Relaxed structures: amorphous Hf74Ge26 oxide

A learned potential made each cell by melting and quenching, and DFT then relaxed it at 0 K.

A cell of the glass, with its volume free (Ge9Hf25O68), relaxed in r2SCAN+rVV10:
102
Lattice="10.7094 0 0 0 10.7094 0 0 0 10.7094" pbc="T T T"
O 8.673 4.741 0.005
O 4.497 3.654 0.069
Ge 9.566 6.32 0.182
Ge 5.49 2.268 0.491
O 0.321 3.279 0.555
Hf 9.725 10.617 0.574
O 6.913 3.242 0.795
O 8.908 8.87 0.774
O 4.624 9.904 0.912
Hf 6.486 5.311 1.332
O 0.147 6.962 1.255
O 7.824 0.684 1.404
Hf 8.925 2.898 1.435
O 8.078 6.603 1.392
O 2.567 5.211 1.514
O 5.21 6.933 1.723
O 0.557 9.645 1.775
O 4.788 1.779 1.949
O 10.198 1.26 2.046
O 2.727 7.765 2.042
Hf 1.301 3.834 2.18
Ge 8.246 8.143 2.175
Hf 4.618 8.94 2.645
O 6.803 9.005 2.559
O 7.945 4.408 2.67
O 2.145 2.119 2.774
O 10.159 3.812 2.881
O 5.346 4.651 2.861
Hf 3.799 6.011 2.925
Ge 7.165 0.193 2.98
Hf 0.917 7.934 3.041
Hf 0.984 0.357 3.16
O 2.957 10.274 3.307
O 9.405 7.669 3.432
O 0.873 5.854 3.504
O 5.504 10.643 3.61
Hf 3.954 1.358 3.669
O 7.624 1.889 3.679
O 8.446 10.248 4.119
Hf 6.722 3.856 4.21
Hf 9.573 5.275 4.223
O 4.895 7.51 4.184
O 0.422 9.436 4.326
O 3.297 4.876 4.557
O 7.63 5.992 4.582
O 0.148 1.543 4.727
O 5.263 2.562 4.666
O 2.357 7.611 4.782
Hf 8.973 1.216 5.168
O 2.888 1.972 5.37
O 8.548 3.593 5.371
O 0.265 4.214 5.392
Hf 9.447 8.682 5.375
Hf 1.68 5.665 5.553
O 10.357 6.768 5.616
Hf 6.166 6.86 5.629
O 5.76 4.841 5.773
O 4.151 10.036 5.955
O 7.46 8.411 6.075
Ge 3.058 8.587 6.131
Hf 4.236 3.529 6.206
Hf 1.188 2.524 6.252
O 9.719 10.417 6.359
O 2.374 4.053 6.815
O 4.279 7.482 6.878
O 8.455 1.747 7.032
O 1.698 9.225 6.978
Ge 8.862 3.57 7.166
Ge 4.821 0.233 7.336
O 4.913 1.953 7.306
O 1.679 6.494 7.346
O 8.981 5.35 7.476
O 9.603 8.358 7.48
O 0.924 1.122 7.661
O 6.578 6.7 7.746
O 6.55 10.492 7.664
O 10.472 3.302 7.87
Hf 10.59 6.678 8.012
O 4.61 4.607 8.084
Hf 7.6 8.698 8.139
Hf 0.266 9.94 8.11
O 7.526 3.408 8.445
O 3.845 10.477 8.733
Hf 4.656 6.732 8.776
Hf 7.61 1.261 8.864
Hf 7.532 5.335 8.987
O 8.702 10.218 9.125
O 2.353 2.815 9.315
O 5.883 8.51 9.334
Ge 3.531 4.041 9.386
O 0.71 8.213 9.355
Hf 0.477 2.247 9.468
O 8.673 7.049 9.458
O 3.026 5.712 9.665
O 0.288 5.761 9.828
O 5.928 1.165 9.933
O 3.466 8.058 9.879
O 0.512 0.265 9.954
Ge 4.54 9.486 9.982
O 5.965 5.801 10.117
O 9.12 1.854 10.2
Hf 1.824 7.031 10.661

A cell of the glass, with its volume free (Ge9Hf25O68), relaxed in r2SCAN+rVV10:
102
Lattice="10.7048 0 0 0 10.7048 0 0 0 10.7048" pbc="T T T"
O 0.643 5.446 0.015
Hf 2.751 6.064 0.1
O 4.117 4.47 0.519
O 6.524 3.18 0.736
O 2.52 1.421 0.974
O 9.192 4.135 1.024
Ge 8.536 7.742 1.004
O 8.272 1.487 1.203
O 0.686 9.674 1.198
O 6.502 10.023 1.223
O 0.821 3.266 1.473
O 4.252 6.948 1.621
Hf 5.642 5.511 1.806
O 2.123 5.447 1.957
O 9.701 6.838 1.992
O 6.924 7.133 1.973
O 8.925 9.196 2.037
Hf 0.073 5.085 2.185
O 4.538 2.346 2.332
Hf 2.704 3.161 2.34
O 3.968 9.907 2.282
Hf 2.16 10.59 2.288
Hf 8.247 3.229 2.537
Hf 5.398 8.615 2.466
Hf 7.924 0.113 2.696
Hf 0.054 8.409 3.019
O 2.035 8.289 3.071
O 6.642 4.339 3.257
O 4.199 4.708 3.268
O 9.368 1.793 3.382
O 2.429 1.439 3.608
Ge 5.308 3.149 3.645
O 9.404 4.525 3.614
Hf 2.793 6.456 3.639
O 6.784 1.829 3.689
O 0.415 10.35 3.746
O 6.641 9.493 3.811
O 0.557 6.392 3.86
O 1.785 4.134 4.039
O 4.53 7.612 4.01
O 8.449 10.673 4.769
O 9.848 8.235 4.863
Hf 10.26 1.029 4.992
O 7.785 6.84 5.069
O 4.607 2.455 5.177
Hf 9.647 5.893 5.194
Hf 2.987 0.89 5.535
O 4.789 10.56 5.485
Hf 6.523 0.989 5.586
Hf 7.837 8.837 5.612
Ge 1.402 3.755 5.716
O 2.765 6.82 5.667
Hf 4.144 8.619 5.687
O 2.3 9.712 5.745
O 1.222 1.999 5.808
O 10.48 4.202 6.11
O 5.154 5.253 6.167
O 8.012 4.853 6.272
Ge 6.656 6.148 6.349
O 5.996 7.965 6.266
Hf 0.458 8.678 6.532
O 9.01 1.781 6.648
O 2.786 4.191 6.721
O 10.633 10.594 6.7
O 6.525 2.523 6.835
O 10.599 6.682 6.855
O 7.143 10.371 6.92
O 9.077 8.82 7.249
Hf 4.635 3.138 7.26
O 3.419 1.488 7.422
Hf 3.519 6.056 7.474
O 3.55 8.177 7.548
Hf 8.516 3.49 7.597
Hf 8.973 0.05 7.95
O 7.036 6.4 8.088
O 4.711 4.717 8.527
O 0.878 8.403 8.472
O 9.782 4.696 8.751
O 2.022 5.924 8.779
Hf 0.052 6.474 8.933
O 7.109 3.488 9.112
O 5.654 8.857 9.195
O 9.239 2.238 9.397
O 4.691 2.467 9.352
O 1.55 2.819 9.376
Hf 3.48 8.897 9.389
O 7.191 0.673 9.476
O 4.331 6.899 9.533
Ge 6.231 7.075 9.481
O 1.985 10.349 9.506
O 9.921 10.373 9.599
Hf 2.92 1.45 9.686
Ge 5.493 3.964 10.031
Ge 0.49 9.301 10.141
Ge 6.097 10.243 10.232
O 4.38 10.629 10.151
Hf 10.665 3.497 10.268
O 7.557 7.986 10.294
Ge 7.687 2.217 10.362
O 10.052 7.805 10.374
O 6.324 5.596 10.567
O 2.242 7.992 10.674

A cell of the glass, with its volume free (Ge9Hf25O68), relaxed in r2SCAN+rVV10:
102
Lattice="10.7896 0 0 0 10.7896 0 0 0 10.7896" pbc="T T T"
Ge 9.792 2.969 0.016
Hf 8.875 9.025 0.045
O 0.573 3.752 0.124
Ge 5.64 2.392 0.311
Hf 2.424 2.919 0.322
O 4.81 3.971 0.324
O 5.437 9.533 0.495
O 4.173 1.436 0.833
O 7.168 5.871 0.76
Hf 1.325 9.876 0.835
O 4.524 6.415 0.868
O 1.276 1.337 1.098
Hf 6.173 7.635 1.075
O 10.448 8.996 1.336
O 9.434 2.204 1.596
O 6.772 2.494 1.631
Ge 4.516 10.614 1.597
O 9.692 4.977 1.683
O 1.103 6.112 1.683
O 7.996 8.347 1.792
O 3.002 9.859 1.876
Hf 7.886 4.452 2.032
Ge 4.281 5.045 1.975
O 2.973 3.846 2.091
Hf 10.033 6.908 2.269
Ge 0.14 1.763 2.489
O 5.576 0.254 2.864
O 5.838 5.003 2.883
O 5.746 7.948 2.966
O 0.037 0.159 3.109
O 3.393 6.028 3.21
O 0.632 3.205 3.274
O 8.286 6.234 3.256
Hf 1.594 4.934 3.432
Hf 7.063 1.357 3.568
O 7.579 3.476 3.929
Hf 7.743 8.059 3.915
O 0.245 6.312 3.976
O 9.816 8.445 4.023
O 5.163 2.752 4.134
O 7.675 10.173 4.084
O 2.673 8.308 4.344
O 2.959 0.926 4.351
Hf 4.486 7.359 4.367
O 9.12 1.571 4.531
Ge 5.985 4.297 4.568
Hf 9.813 10.468 4.834
O 2.693 3.783 4.876
Ge 3.687 2.311 5.021
O 4.827 9.242 5.049
O 6.537 7.171 5.244
Hf 0.939 7.798 5.219
O 4.738 5.45 5.38
O 0.814 9.835 5.394
O 6.783 1.274 5.549
Hf 2.97 10.081 5.602
O 1.879 5.934 5.846
Hf 8.417 2.945 5.964
Hf 6.357 10.12 6.029
O 6.899 4.432 6.118
O 8.362 9.119 6.135
O 9.885 4.182 6.241
Ge 3.049 4.605 6.512
O 4.624 0.251 6.575
O 4.074 2.887 6.707
O 10.446 7.307 6.765
O 2.366 8.595 6.931
Hf 6.094 6.188 7.045
O 2.301 0.722 7.061
O 10.067 0.533 7.15
Hf 0.285 5.314 7.317
Ge 9.024 8.105 7.414
O 5.767 8.196 7.389
O 1.711 3.957 7.517
O 4.116 5.494 7.684
O 8.034 2.362 7.785
O 8.087 6.66 7.796
O 6.794 10.491 8.041
Hf 4.105 1.308 8.184
Hf 0.893 1.029 8.342
Hf 8.532 0.657 8.566
O 1.47 6.685 8.673
O 9.322 9.162 8.767
Hf 2.432 8.5 8.913
O 6.28 5.454 9.013
O 3.908 10.194 9.023
O 10.108 5.154 9.086
Hf 5.647 9.179 9.121
O 2.536 2.006 9.325
O 5.634 1.907 9.435
O 4.235 7.626 9.438
O 10.128 1.813 9.514
O 1.2 10.251 9.551
Hf 4.346 5.62 9.7
Hf 8.215 5.772 9.765
O 7.161 8.019 10.053
O 2.599 4.844 10.272
O 8.268 0.07 10.492
Hf 0.815 5.973 10.459
O 8.277 3.832 10.582
O 9.664 6.984 10.763
O 1.728 8.072 10.787

A cell of the glass, with its volume free (Ge9Hf25O68), relaxed in r2SCAN+rVV10:
102
Lattice="10.8333 0 0 0 10.8333 0 0 0 10.8333" pbc="T T T"
O 6.827 1.668 0.064
Hf 3.6 0.014 0.242
Hf 7.992 3.367 0.234
O 2.244 5.37 0.219
Ge 6.887 10.738 0.479
O 5.735 6.354 0.589
O 9.271 5.029 0.756
O 7.002 8.841 0.794
Hf 0.289 2.072 0.863
Hf 0.616 9.69 1.201
O 4.252 8.67 1.298
O 1.327 7.389 1.525
O 5.278 0.378 1.758
O 9.48 2.815 1.92
O 4.005 4.787 1.876
O 9.909 8.507 1.888
O 2.476 0.094 1.967
O 10.55 0.505 2.032
O 7.213 3.937 1.986
O 7.889 10.783 2.056
Hf 1.961 5.338 2.221
Hf 5.893 5.351 2.432
Hf 8.074 8.476 2.525
O 1.423 3.203 2.553
O 7.669 6.511 2.599
Hf 8.935 4.709 2.933
O 10.818 5.548 2.938
Ge 4.709 8.445 2.927
Hf 8.942 1.241 3.228
O 1.076 9.401 3.399
Ge 5.621 0.279 3.459
Hf 0.262 7.551 3.541
O 6.153 9.338 3.541
O 5.04 6.876 3.629
Ge 2.503 10.48 3.677
O 2.314 6.522 3.785
O 3.451 8.925 4.079
O 8.801 3.045 4.236
O 6.212 4.495 4.186
O 9.135 8.168 4.24
O 6.869 1.146 4.323
Ge 1.597 2.746 4.265
O 4.084 0.511 4.363
O 1.625 0.973 4.588
O 9.789 0.226 4.68
O 8.794 5.395 4.886
O 2.892 3.596 4.992
Hf 3.689 7.002 5.296
O 0.242 2.845 5.428
O 0.258 7.13 5.499
Ge 6.466 5.164 5.74
Hf 8.951 7.246 6.003
Hf 9.263 3.76 6.125
O 4.75 5.376 6.141
Hf 10.792 0.835 6.197
O 7.015 6.7 6.305
Hf 6.629 1.709 6.364
O 4.65 8.324 6.44
O 8.687 1.636 6.597
O 7.179 3.75 6.558
O 2.533 6.126 6.574
O 7.889 9.068 6.788
O 1.62 10.521 6.802
O 5.572 10.725 6.795
Hf 3.298 4.15 6.936
Hf 3.493 0.545 7.014
O 4.74 2.312 7.028
O 9.784 5.435 7.11
Ge 6.138 8.988 7.057
Hf 0.692 6.481 7.406
O 2.323 2.197 7.55
O 9.985 7.94 7.624
O 1.464 4.535 7.844
O 10.473 2.427 7.871
O 10.166 10.658 8.039
O 6.916 1.651 8.367
O 1.675 8.014 8.417
Ge 1.116 3.016 8.613
O 6.415 8.43 8.715
Hf 8.873 1.252 8.754
O 4.082 4.111 8.84
O 3.239 10.716 8.811
Hf 1.211 9.928 8.864
Hf 8.796 8.762 8.976
O 8.556 4.214 9.262
Hf 5.322 2.467 9.403
O 0.162 6.145 9.524
O 3.814 6.994 9.842
O 8.354 7.061 9.823
Ge 9.35 5.643 9.932
O 8.16 10.498 9.891
O 10.622 8.969 10.149
O 1.229 3.149 10.298
O 5.386 10.261 10.297
O 9.527 2.035 10.433
O 6.028 3.992 10.422
Hf 1.749 7.222 10.363
Hf 5.47 8.098 10.456
O 1.039 0.472 10.575
O 3.887 1.885 10.566
Hf 4.24 5.151 10.611
O 2.263 9.224 10.668

A cell of the glass, with its volume free (Ge9Hf25O68), relaxed in r2SCAN+rVV10:
102
Lattice="10.82 0 0 0 10.82 0 0 0 10.82" pbc="T T T"
Ge 1.696 4.324 0.02
Hf 10.303 7.286 0.038
Hf 8.536 9.855 0.319
O 0.198 5.327 0.454
O 5.147 6.69 0.487
Hf 4.685 2.311 0.637
Ge 6.856 7.237 0.643
O 9.083 2.652 0.714
O 10.606 9.324 0.832
Hf 1.042 0.003 1.213
Ge 7.543 3.179 1.23
O 8.523 7.906 1.153
O 4.815 4.152 1.622
Hf 3.738 5.94 1.772
O 1.88 6.97 1.809
O 1.991 4.333 1.866
O 8.483 0.029 2.024
O 0.948 1.756 2.105
O 6.423 2.108 2.147
O 7.708 4.562 2.238
O 10.265 6.835 2.183
Ge 0.652 5.54 2.332
O 3.86 1.858 2.486
O 6.73 7.11 2.466
O 2.184 10.011 2.814
O 5.551 10.299 2.772
O 3.959 7.726 2.869
O 10.413 4.119 3.073
Hf 8.885 7.789 3.306
Hf 7.235 0.511 3.491
Ge 0.726 2.783 3.479
Hf 5 3.42 3.568
Hf 1.994 7.982 3.562
Hf 5.729 8.417 3.636
Hf 3.879 0.198 3.667
O 3.924 5.225 3.67
O 7.616 9.248 3.91
O 1.272 5.999 3.991
O 8.325 2.26 4.084
Hf 8.541 4.378 4.068
O 10.667 8.556 4.351
O 8.673 6.285 4.464
O 0.104 1.544 4.62
O 5.447 1.511 4.591
O 6.509 4.501 4.709
O 1.69 3.401 4.804
O 4.441 9.407 4.96
Hf 2.684 5.167 5.31
O 2.726 7.391 5.345
O 3.072 0.802 5.385
O 4.057 3.543 5.376
O 5.983 7.362 5.401
O 7.721 0.324 5.595
Hf 9.278 1.728 5.812
O 9.383 3.816 5.964
Ge 6.064 5.653 5.977
Ge 10.321 8.974 6.067
O 10.435 10.712 6.24
Hf 1.401 1.182 6.306
Hf 4.613 2.035 6.534
O 4.384 5.811 6.513
Hf 4.25 8.053 6.509
O 8.918 8.144 6.634
O 1.239 5.407 6.969
O 0.83 8.436 7.12
Ge 7.274 0.239 7.296
O 6.093 3.197 7.284
O 7.277 5.736 7.287
O 0.1 2.308 7.451
O 2.856 2.206 7.587
O 5.629 0.621 7.688
O 8.493 1.415 7.722
Hf 10.394 4.291 7.696
O 3.882 9.64 7.749
O 1.522 0.09 8.021
Ge 1.006 6.896 8.006
O 2.836 7.282 8.081
O 7.171 9.537 8.11
Hf 7.852 7.611 8.254
O 5.624 7.66 8.252
O 10.24 6.198 8.597
Hf 6.758 4.282 8.773
O 8.832 3.804 8.868
Hf 2.307 9.308 8.993
O 4.956 4.863 9.102
Hf 1.735 1.715 9.267
Hf 5.374 9.889 9.342
O 0.849 3.637 9.392
Hf 4.272 6.626 9.451
O 9.142 8.444 9.59
Hf 9.195 1.939 9.695
O 1.067 7.802 9.685
O 7.9 0.512 10.024
O 7.482 6.297 10.013
O 3.897 8.718 10.11
O 0.029 1.042 10.289
O 4.927 0.679 10.39
O 2.274 10.812 10.494
O 2.856 2.804 10.642
O 6.541 3.158 10.555
O 2.859 5.626 10.575
O 6.628 8.953 10.777
